Relaxed structures from a DFT study of an O vacancy near the interface of amorphous HfO2 on amorphous InGaZnO4

They can include metastable forms and reference structures, such as a clean host or a free molecule. Learned potentials proposed many of the starting structures, and made any amorphous part.

A periodic cell (Ga20Hf40In20O159Zn20, charge +2), relaxed in r2SCAN:
259
Lattice="11 0 0 0 11 0 0 0 26.3517" pbc="T T T"
O 7.861 1.034 0.067
O 6.052 8.389 0.126
In 1.718 9.309 0.267
O 4.412 5.702 0.449
O 5.176 0.079 0.469
Ga 0.874 4.357 0.713
O 3.443 8.268 0.685
In 9.504 2.186 0.886
O 10.361 5.6 0.881
Zn 5.248 2.018 1.007
O 0.201 7.963 1.147
Zn 6.979 7.525 1.631
O 7.62 9.784 1.553
O 7.18 5.448 1.716
In 4.843 9.584 1.85
In 1.884 1.062 1.91
In 9.693 9.571 1.891
O 0.744 10.304 1.874
O 0.781 2.875 1.988
O 1.842 5.4 1.982
Zn 7.275 0.602 2.105
O 3.666 2.179 2.198
Ga 9.002 5.533 2.238
In 3.648 6.613 2.199
O 8.78 7.473 2.349
O 6.627 2.43 2.364
Ga 0.666 6.801 2.517
O 9.229 3.682 2.625
O 9.258 0.879 2.659
O 5.352 7.764 2.809
O 3.207 10.488 2.835
Zn 2.937 3.795 2.887
Zn 6.186 4.213 2.909
O 2.005 7.849 3.18
O 5.845 10.878 3.436
O 4.503 4.909 3.478
Ga 1.637 9.653 3.587
Zn 4.242 0.987 3.722
O 10.457 5.95 3.658
In 0.099 3.863 3.772
Zn 8.171 2.483 3.856
O 10.33 9.31 3.963
O 1.219 0.67 4.097
In 10.195 0.399 4.606
O 1.983 4.02 4.59
O 7.635 6.019 4.613
In 9.116 7.624 4.561
In 5.799 7.181 4.765
Ga 6.816 10.397 4.894
O 6.788 3.297 5.026
O 3.715 6.84 5.032
O 7.274 8.669 5.034
O 10.139 2.692 5.173
O 8.175 0.681 5.257
O 3.768 1.806 5.412
O 2.136 9.533 5.436
In 3.645 4.804 5.538
Ga 7.254 4.809 5.951
In 2.044 0.671 6.078
Zn 5.486 2.175 6.069
Ga 3.016 8.088 6.132
O 5.971 0.13 6.386
O 5.605 5.529 6.446
O 9.908 7.57 6.525
O 10.979 10.79 6.523
O 4.74 8.563 6.769
Zn 0.364 8.871 6.797
Ga 10.638 3.144 6.888
Ga 7.782 1.014 7.096
O 0.099 4.837 7.447
O 8.385 4.904 7.411
O 1.801 7.559 7.383
O 1.035 2.02 7.494
Ga 4.835 10.227 7.54
O 3.203 4.492 7.601
Ga 9.755 6.155 7.64
O 6.55 2.311 7.707
Zn 5.611 7.079 7.698
O 9.265 2.217 7.78
O 3.122 10.879 7.821
Zn 1.724 5.789 8.104
O 8.495 10.687 8.144
In 10.46 0.496 8.463
Zn 2.263 2.946 8.598
O 7.26 7.329 8.645
O 0.582 9.614 8.902
In 7.934 3.473 8.96
Ga 4.548 4.594 9.023
O 5.756 10.482 9.099
O 4.564 6.454 9.214
In 7.577 9.242 9.263
Ga 2.35 10.073 9.33
Zn 5.615 1.451 9.435
O 4.118 2.789 9.366
O 10.264 6.679 9.412
O 6.269 4.559 9.895
O 3.671 8.927 9.897
O 2.269 5.69 10.026
Ga 10.883 8.365 10.11
O 7.229 1.997 10.336
O 10.137 0.978 10.456
O 1.508 2.93 10.451
In 6.389 6.65 10.521
Ga 3.178 7.241 10.538
O 9.25 9.085 10.614
O 2.185 0.239 10.718
O 9.004 3.957 10.768
Ga 9.659 5.679 10.886
Ga 4.901 9.931 11.029
O 6.436 8.785 11.056
In 3.286 1.973 11.2
O 1.386 8.055 11.163
O 4.946 0.782 11.301
Ga 1.712 4.517 11.334
In 8.346 0.622 11.363
Zn 0.523 0.256 11.591
O 8.21 6.494 11.648
Zn 7.041 3.407 11.747
O 4.557 6.742 11.832
O 0.08 5.138 11.944
O 3.34 3.944 12.139
In 10.064 3.129 12.593
In 8.673 8.494 12.618
O 4.214 9.395 12.678
O 10.89 9.738 12.676
Ga 4.434 5.219 12.816
O 8.127 2.123 12.935
Ga 0.977 8.263 13.048
O 7.843 10.485 12.976
O 6.204 4.559 13.069
O 0.082 1.373 13.162
Zn 5.561 8.251 13.319
O 10.364 7.311 13.412
O 2.027 6.702 13.502
O 1.014 3.714 13.748
Zn 7.846 5.853 13.703
O 7.22 7.649 13.867
O 9.32 4.568 14.003
Zn 10.211 10.753 14.087
Hf 0.297 5.607 14.183
Zn 3.543 10.092 14.282
Hf 7.259 0.94 14.547
O 5.585 2.278 14.745
O 4.322 5.591 14.658
Hf 1.362 1.981 14.799
O 1.807 8.891 14.82
O 3.101 0.754 14.988
Hf 5.707 4.227 15.231
O 4.572 8.506 15.244
Hf 3.004 7.137 15.297
O 8.758 10.79 15.373
O 0.474 0.204 15.643
O 5.828 10.909 15.703
O 8.136 2.283 15.805
O 10.678 2.585 15.798
O 7.273 5.234 15.835
O 1.672 5.69 15.83
O 10.214 5.888 15.934
O 2.589 2.914 16.08
Hf 9.204 4.133 16.162
Hf 4.524 1.576 16.421
Hf 9.713 1.028 16.641
Hf 5.867 9.05 16.765
Hf 1.114 9.61 16.795
O 7.569 8.09 16.893
O 5.068 3.593 16.967
O 2.339 7.818 17.169
O 10.71 8.153 17.168
Hf 0.585 6.327 17.457
O 0.009 4.204 17.61
O 5.097 7.324 17.641
Hf 1.904 3.405 17.868
O 8.459 4.602 17.944
Hf 6.949 6.115 17.929
O 10.455 10.524 17.905
O 5.801 1.308 18.009
O 2.438 10.361 18.04
Hf 9.023 8.753 18.203
O 9.305 1.957 18.366
O 3.468 2.164 18.374
O 7.977 10.446 18.529
O 2.179 5.282 18.643
O 5.171 9.737 18.562
O 1.006 1.957 18.865
Hf 3.564 8.372 18.961
Hf 5.294 3.097 19.105
O 5.936 5.021 19.154
O 8.115 7.149 19.183
Hf 9.901 3.755 19.315
O 10.579 6.04 19.32
Hf 9.675 0.424 19.723
Hf 2.588 0.741 19.688
O 1.591 7.829 19.68
Hf 6.303 0.172 19.755
O 9.918 8.865 20.04
O 6.891 2.391 20.149
O 4.595 1.193 20.408
Hf 1.372 5.853 20.444
O 8.66 4.719 20.539
O 4.207 7.346 20.527
O 3.055 9.835 20.512
O 0.538 0.085 20.624
O 0.517 4.034 20.703
O 9.723 2.196 20.824
O 4.301 3.809 20.782
O 8.106 0.114 20.946
Hf 9.233 6.644 20.923
Hf 0.72 9.084 21.103
O 2.324 1.952 21.375
O 5.976 9.838 21.444
Hf 7.53 3.485 21.713
Hf 4.574 5.658 21.72
O 0.126 7.01 21.782
Hf 0.447 2.248 21.874
O 7.892 7.795 21.857
O 2.486 5.891 22.093
O 6.5 5.203 22.156
Hf 4.146 2.283 22.318
Hf 4.162 9.218 22.255
Hf 7.888 9.736 22.425
O 2.081 8.669 22.592
O 10.062 9.52 22.601
O 4.02 0.172 22.837
O 6.155 2.399 22.873
O 8.938 5.625 22.867
O 5.037 7.361 23.066
O 4.12 4.25 23.242
O 8.665 2.903 23.291
O 0.602 0.806 23.452
O 0.399 3.392 23.516
Hf 7.237 6.689 23.537
Hf 1.512 6.976 23.54
O 8.499 0.08 24.031
O 7.223 8.714 24.128
O 3.252 2.068 24.286
Hf 9.675 4.4 24.365
Hf 10.384 10.42 24.4
O 3.948 9.239 24.512
O 6.106 0.285 24.565
Hf 7.273 1.992 24.609
O 0.067 6.013 24.621
O 5.874 5.802 24.85
O 2.942 6.341 24.754
Hf 4.109 0.215 24.887
O 0.608 8.614 24.908
Hf 1.199 2.05 25.008
Hf 4.015 4.334 25.221
O 8.461 6.319 25.269
Hf 4.59 7.418 25.33
O 5.566 3.031 25.717
O 8.241 3.585 25.667
Hf 7.26 10.013 25.803
O 10.779 0.809 25.929
O 10.752 3.344 25.924
Hf 10.126 7.264 25.895
O 9.287 9.239 25.923
O 2.269 3.677 26.02
O 2.367 0.371 26.126
Zn 6.898 4.889 26.246

A periodic cell (Ga20Hf40In20O159Zn20, charge +2), relaxed in r2SCAN:
259
Lattice="11 0 0 0 11 0 0 0 26.3517" pbc="T T T"
O 7.855 1.051 0.062
O 6.034 8.413 0.118
In 1.699 9.337 0.247
O 4.369 5.714 0.432
O 5.159 0.102 0.469
Ga 0.865 4.358 0.714
O 3.418 8.288 0.665
In 9.506 2.182 0.882
O 10.368 5.617 0.874
Zn 5.217 2.037 0.996
O 0.187 7.982 1.14
O 7.616 9.798 1.546
Zn 6.95 7.513 1.603
O 7.158 5.449 1.691
In 4.826 9.592 1.832
In 1.876 1.068 1.913
In 9.68 9.567 1.876
O 0.729 10.317 1.873
O 0.754 2.867 1.984
O 1.822 5.39 2.003
Zn 7.248 0.614 2.092
O 3.65 2.19 2.216
Ga 8.983 5.537 2.209
In 3.614 6.626 2.167
O 8.752 7.471 2.332
O 6.6 2.446 2.355
Ga 0.641 6.806 2.505
O 9.216 3.696 2.607
O 9.227 0.91 2.673
O 5.319 7.765 2.791
O 3.194 10.486 2.844
Zn 2.941 3.814 2.909
Zn 6.158 4.228 2.892
O 1.986 7.851 3.164
O 5.832 10.88 3.432
O 4.498 4.941 3.503
Ga 1.625 9.65 3.591
Zn 4.227 0.982 3.728
O 10.436 5.956 3.651
Zn 8.154 2.486 3.824
In 0.082 3.873 3.764
O 10.29 9.309 3.953
O 1.205 0.646 4.113
In 9.071 7.618 4.534
In 10.173 0.394 4.601
O 1.966 3.999 4.604
O 7.605 5.993 4.575
In 5.741 7.136 4.734
Ga 6.794 10.369 4.887
O 6.783 3.258 5.036
O 7.219 8.631 5.034
O 3.647 6.834 5.068
O 10.123 2.693 5.164
O 8.161 0.637 5.266
O 3.74 1.774 5.429
O 2.079 9.495 5.464
In 3.597 4.807 5.581
Ga 7.228 4.795 5.92
In 2.014 0.652 6.099
Zn 5.463 2.155 6.058
Ga 2.98 8.072 6.193
O 5.955 0.103 6.386
O 5.582 5.531 6.408
O 9.886 7.568 6.492
O 10.945 10.791 6.536
O 4.712 8.534 6.804
Zn 0.335 8.871 6.777
Ga 10.598 3.137 6.886
Ga 7.767 0.993 7.088
O 8.336 4.914 7.399
O 0.99 2.011 7.521
O 0.062 4.829 7.455
O 1.77 7.57 7.475
Ga 4.825 10.204 7.54
O 3.131 4.515 7.649
Ga 9.725 6.153 7.603
O 6.517 2.279 7.704
Zn 5.615 7.036 7.691
O 9.219 2.213 7.767
O 3.108 10.848 7.831
Zn 1.664 5.789 8.179
O 8.475 10.681 8.173
In 10.431 0.514 8.475
Zn 2.184 2.951 8.642
O 7.255 7.3 8.667
In 7.846 3.48 8.936
O 0.57 9.659 8.94
O 5.738 10.455 9.109
Ga 4.358 4.621 9.185
O 4.57 6.489 9.236
O 4.07 2.742 9.331
In 7.569 9.218 9.267
Ga 2.357 10.042 9.344
Zn 5.596 1.427 9.386
O 10.289 6.71 9.354
O 6.159 4.512 9.987
O 3.672 8.915 9.966
O 2.424 5.513 10.111
Ga 10.892 8.377 10.108
O 7.208 1.962 10.319
O 10.078 1.019 10.478
O 1.488 2.881 10.532
In 6.385 6.621 10.537
O 9.047 3.968 10.599
Ga 3.192 7.196 10.558
O 9.255 9.075 10.638
O 2.213 0.202 10.745
Ga 9.668 5.686 10.789
O 1.403 7.957 11.117
O 6.463 8.799 11.093
Ga 4.911 9.923 11.059
In 3.314 1.927 11.154
O 4.995 0.772 11.331
In 8.285 0.566 11.37
Ga 1.725 4.421 11.521
Zn 0.518 0.335 11.55
O 8.22 6.445 11.614
Zn 6.801 3.276 11.735
O 0.044 5.156 11.884
O 4.579 6.718 11.884
O 3.471 3.849 12.113
In 9.924 3.127 12.391
In 8.662 8.43 12.612
O 0.066 9.787 12.642
O 4.253 9.42 12.738
Ga 4.472 5.162 12.846
O 8.026 2.101 12.912
Ga 1.044 8.248 13.007
O 10.995 1.472 13.128
O 6.196 4.474 13.108
O 8.059 10.472 13.081
Zn 5.552 8.158 13.327
O 10.403 7.343 13.37
O 1.203 3.8 13.524
O 2.031 6.61 13.467
Zn 7.802 5.74 13.644
O 7.233 7.576 13.829
O 9.425 4.513 13.94
Zn 10.247 10.708 14.041
Hf 0.249 5.613 14.114
Zn 3.612 9.928 14.387
Hf 1.381 2.123 14.581
Hf 7.439 0.946 14.652
O 4.289 5.494 14.678
O 1.842 8.779 14.742
O 5.697 2.24 15.064
O 4.651 8.272 15.245
Hf 2.982 7.031 15.287
Hf 5.688 4.22 15.389
O 0.654 0.298 15.5
O 8.96 10.871 15.47
O 7.366 5.178 15.602
O 8.473 2.342 15.739
O 6.054 10.8 15.706
O 2.936 2.634 15.771
O 0.125 2.808 15.863
O 1.675 5.529 15.862
O 10.227 5.971 15.882
O 3.27 10.85 15.952
Hf 9.154 4.276 16.179
Hf 4.567 1.27 16.522
Hf 10.016 1.151 16.642
Hf 1.26 9.683 16.717
Hf 5.86 8.987 16.765
O 7.525 7.995 16.922
O 2.368 7.808 17.121
O 10.778 8.22 17.123
O 5.399 4.258 17.314
Hf 1.825 3.392 17.473
Hf 0.578 6.372 17.454
O 10.876 4.28 17.642
O 5.065 7.366 17.83
O 10.486 10.568 17.819
O 8.288 4.618 17.942
O 5.873 1.455 18.026
O 3.488 2.295 18.228
Hf 6.745 6.091 18.17
Hf 9.029 8.727 18.153
O 9.312 1.943 18.335
O 2.281 10.24 18.282
O 1.043 1.931 18.515
O 5.102 9.889 18.468
O 7.945 10.372 18.55
O 2.11 5.144 18.564
Hf 3.53 8.473 18.997
Hf 5.226 3.203 19.161
O 8.097 7.176 19.222
Hf 9.82 3.755 19.316
O 10.568 6.112 19.3
Hf 6.304 0.229 19.747
Hf 9.657 0.371 19.681
Hf 2.549 0.822 19.652
O 5.827 5.277 19.694
O 1.643 7.767 19.672
O 9.966 8.965 19.971
O 6.839 2.487 20.17
O 4.545 1.253 20.334
Hf 1.368 5.769 20.39
O 8.618 4.754 20.529
O 0.534 0.156 20.574
O 4.252 7.571 20.625
O 2.991 9.912 20.575
O 0.423 4.015 20.691
O 9.706 2.171 20.773
O 4.159 3.814 20.782
O 8.084 0.159 20.925
Hf 9.241 6.661 20.933
Hf 0.786 9.116 21.04
O 2.262 1.989 21.337
O 5.969 9.904 21.423
Hf 4.655 5.708 21.597
O 0.148 7.015 21.74
Hf 7.513 3.533 21.754
Hf 0.386 2.229 21.885
O 7.906 7.821 21.866
O 2.532 5.928 21.991
Hf 4.169 9.219 22.245
Hf 4.107 2.321 22.315
O 6.499 5.201 22.28
Hf 7.882 9.769 22.408
O 2.071 8.684 22.588
O 10.061 9.563 22.558
O 4.014 0.216 22.824
O 6.135 2.41 22.871
O 8.944 5.628 22.852
O 5.069 7.38 23.075
O 4.133 4.282 23.203
O 8.682 2.898 23.276
O 0.604 0.81 23.448
O 0.391 3.4 23.514
Hf 1.521 6.965 23.466
Hf 7.237 6.719 23.563
O 8.494 0.106 24.016
O 7.225 8.755 24.119
O 3.239 2.112 24.28
Hf 9.674 4.42 24.359
Hf 10.38 10.421 24.376
O 3.948 9.264 24.494
O 6.099 0.302 24.567
Hf 7.278 1.995 24.593
O 0.081 6.024 24.595
O 2.943 6.341 24.703
Hf 4.102 0.237 24.864
O 5.878 5.84 24.882
O 0.601 8.63 24.887
Hf 1.186 2.065 25.007
Hf 3.988 4.352 25.172
O 8.48 6.344 25.253
Hf 4.572 7.429 25.311
O 8.227 3.602 25.636
O 5.553 3.064 25.718
Hf 7.255 10.027 25.797
O 10.769 0.812 25.915
O 10.736 3.352 25.923
Hf 10.143 7.279 25.868
O 9.283 9.251 25.908
O 2.251 3.694 26.009
O 2.361 0.396 26.118
Zn 6.837 4.834 26.246

A periodic cell (Ga20Hf40In20O159Zn20), relaxed in r2SCAN:
259
Lattice="11 0 0 0 11 0 0 0 26.3517" pbc="T T T"
O 7.859 1.053 0.053
O 6.042 8.4 0.107
In 1.708 9.326 0.24
O 5.163 0.088 0.448
O 4.36 5.724 0.428
Ga 0.861 4.341 0.718
O 3.429 8.281 0.658
In 9.514 2.176 0.904
O 10.358 5.597 0.879
Zn 5.22 2.025 0.998
O 0.203 7.968 1.116
O 7.619 9.792 1.528
Zn 6.978 7.528 1.613
O 7.175 5.448 1.704
In 4.829 9.584 1.824
O 0.729 10.312 1.847
In 1.87 1.056 1.92
In 9.686 9.572 1.877
O 0.73 2.852 1.983
O 1.839 5.378 1.974
Zn 7.26 0.607 2.08
O 3.648 2.163 2.198
In 3.64 6.61 2.217
O 6.621 2.437 2.34
Ga 8.989 5.528 2.256
O 8.789 7.478 2.312
Ga 0.656 6.782 2.474
O 9.247 0.869 2.658
O 9.214 3.675 2.668
O 5.354 7.77 2.789
O 3.191 10.463 2.831
Zn 2.951 3.789 2.9
Zn 6.195 4.216 2.921
O 1.986 7.849 3.12
O 5.84 10.878 3.408
O 4.505 4.895 3.458
O 10.464 5.946 3.641
Ga 1.606 9.634 3.594
Zn 4.218 0.951 3.732
In 0.096 3.852 3.813
Zn 8.133 2.454 3.867
O 10.337 9.312 3.939
O 1.224 0.637 4.108
O 7.684 6 4.53
In 9.133 7.619 4.542
In 10.194 0.397 4.629
O 1.995 4.017 4.579
In 5.791 7.21 4.765
O 3.668 6.831 4.944
Ga 6.83 10.405 4.861
O 6.759 3.286 5.036
O 7.299 8.677 4.975
O 8.168 0.701 5.249
O 10.214 2.642 5.232
O 3.741 1.748 5.408
O 2.06 9.453 5.443
In 3.657 4.815 5.56
Ga 7.277 4.824 5.895
In 2.014 0.655 6.128
Zn 5.418 2.173 6.123
Ga 2.994 8.024 6.126
O 5.654 5.629 6.301
O 5.976 0.098 6.354
O 9.916 7.537 6.499
O 10.963 10.775 6.533
O 4.761 8.48 6.703
Zn 0.387 8.827 6.796
Ga 10.661 3.061 6.985
Ga 7.745 0.985 7.119
O 0.084 4.793 7.402
O 8.342 4.897 7.401
O 1.821 7.446 7.401
Ga 4.878 10.141 7.496
O 3.317 4.481 7.573
Ga 9.762 6.106 7.605
O 1.012 1.935 7.682
O 6.479 2.251 7.737
Zn 5.549 6.968 7.723
O 3.14 10.726 7.712
O 9.208 2.183 7.812
Zn 1.764 5.6 8.07
O 8.485 10.609 8.096
In 10.411 0.433 8.515
O 7.206 7.298 8.661
O 0.57 9.544 8.857
In 7.813 3.476 8.956
O 5.761 10.406 9.063
O 4.526 6.411 9.244
Zn 2.023 2.268 9.318
Ga 4.202 4.487 9.304
In 7.596 9.198 9.283
Ga 2.356 10.016 9.256
O 10.212 6.658 9.363
Zn 5.489 1.426 9.519
O 3.919 2.647 9.609
O 3.642 8.896 9.926
O 6.138 4.479 9.993
O 2.364 5.424 10.031
Ga 10.885 8.308 10.075
O 2.156 0.482 10.309
O 7.199 1.972 10.339
O 10.057 0.868 10.528
In 6.358 6.579 10.506
Ga 3.156 7.136 10.472
O 8.965 3.974 10.7
O 9.281 9.013 10.667
O 0.934 2.901 10.847
Ga 9.637 5.681 10.857
Ga 4.938 9.804 11.027
O 1.402 7.9 11.055
O 6.515 8.761 11.111
O 5.201 0.59 11.35
In 8.232 0.583 11.433
Zn 0.692 0.57 11.572
Ga 1.74 4.379 11.569
O 8.164 6.435 11.658
Zn 6.969 3.373 11.761
O 4.576 6.796 11.824
In 3.506 1.655 11.932
O 3.553 4.026 11.916
O 0.078 5.3 11.919
In 10.163 3.11 12.343
In 8.579 8.419 12.632
O 0.403 9.952 12.643
O 4.146 9.339 12.68
Ga 4.481 5.257 12.794
Ga 1.037 8.28 12.929
O 8.165 2.119 12.958
O 6.15 4.471 13.152
O 8.173 10.478 13.171
O 0.154 1.51 13.31
O 10.388 7.466 13.375
Zn 5.464 8.165 13.358
O 1.323 3.876 13.531
O 2.003 6.76 13.522
Zn 7.712 5.739 13.639
O 9.418 4.569 13.899
O 7.142 7.592 13.877
Hf 0.274 5.622 14.073
Zn 10.452 10.737 14.066
Zn 3.441 10.013 14.268
Hf 1.847 1.977 14.46
O 4.326 5.77 14.596
Hf 7.695 1.012 14.714
O 1.826 8.873 14.891
O 3.355 0.636 15.175
O 6.044 2.367 15.167
Hf 2.949 7.146 15.33
O 4.545 8.526 15.324
Hf 5.434 4.273 15.405
O 9.212 0.005 15.536
O 0.825 0.246 15.593
O 7.196 5.228 15.634
O 8.851 2.444 15.736
O 3.47 3.133 15.73
O 10.22 6.014 15.835
O 6.157 10.887 15.758
O 0.726 2.745 15.876
O 1.7 5.563 15.861
Hf 9.002 4.428 16.1
Hf 4.764 1.422 16.425
Hf 10.377 1.351 16.706
Hf 5.883 9.064 16.767
Hf 1.1 9.605 16.783
O 7.499 7.98 16.937
O 2.274 7.771 17.202
O 10.667 8.163 17.18
Hf 1.963 3.468 17.354
O 5.411 4.349 17.381
Hf 0.522 6.318 17.418
O 10.819 4.224 17.528
O 5.016 7.406 17.789
O 10.515 10.591 17.873
O 8.256 4.665 17.952
O 5.943 1.505 18.059
Hf 6.682 6.099 18.131
O 2.452 10.303 18.05
O 3.529 2.299 18.158
Hf 8.968 8.71 18.199
O 1.086 1.927 18.373
O 9.333 1.939 18.354
O 2.065 5.17 18.545
O 5.126 9.91 18.476
O 7.913 10.368 18.581
Hf 3.503 8.491 18.953
Hf 5.237 3.234 19.174
O 8.05 7.17 19.238
Hf 9.811 3.782 19.263
O 10.545 6.068 19.286
Hf 2.554 0.842 19.552
Hf 6.296 0.25 19.748
Hf 9.615 0.403 19.659
O 5.79 5.33 19.716
O 1.613 7.812 19.695
O 9.929 8.893 20.006
O 6.835 2.531 20.203
O 4.536 1.279 20.306
Hf 1.347 5.784 20.373
O 0.51 0.163 20.514
O 8.618 4.759 20.521
O 2.956 9.947 20.5
O 4.225 7.604 20.607
O 0.435 4.009 20.655
O 9.693 2.197 20.782
O 4.129 3.829 20.771
O 8.063 0.18 20.944
Hf 9.221 6.667 20.915
Hf 0.747 9.139 21.044
O 2.257 1.975 21.276
O 5.958 9.902 21.424
Hf 4.645 5.728 21.579
O 0.126 6.994 21.744
Hf 7.538 3.557 21.774
Hf 0.39 2.237 21.852
O 7.902 7.817 21.882
O 2.522 5.942 21.974
Hf 4.148 9.217 22.207
Hf 4.094 2.326 22.29
O 6.48 5.205 22.28
Hf 7.867 9.773 22.407
O 2.058 8.694 22.566
O 10.059 9.566 22.55
O 4.001 0.213 22.796
O 6.122 2.426 22.871
O 8.912 5.59 22.851
O 5.056 7.384 23.054
O 4.114 4.284 23.196
O 8.674 2.88 23.307
O 0.596 0.807 23.425
O 0.38 3.396 23.498
Hf 1.506 6.971 23.453
Hf 7.221 6.714 23.559
O 8.486 0.085 24.017
O 7.206 8.752 24.115
O 3.22 2.101 24.249
Hf 9.663 4.413 24.369
Hf 10.375 10.418 24.372
O 3.936 9.261 24.476
O 6.092 0.304 24.55
Hf 7.25 2.012 24.604
O 0.068 6.023 24.587
O 2.932 6.346 24.69
Hf 4.094 0.233 24.839
O 5.86 5.836 24.876
O 0.598 8.625 24.874
Hf 1.179 2.057 24.987
Hf 3.981 4.36 25.166
O 8.467 6.345 25.249
Hf 4.56 7.432 25.317
O 8.208 3.615 25.65
O 5.535 3.054 25.711
Hf 7.25 10.026 25.785
O 10.767 0.805 25.9
O 10.728 3.338 25.919
Hf 10.136 7.272 25.871
O 9.28 9.241 25.896
O 2.243 3.685 25.993
O 2.361 0.39 26.096
Zn 6.837 4.867 26.257
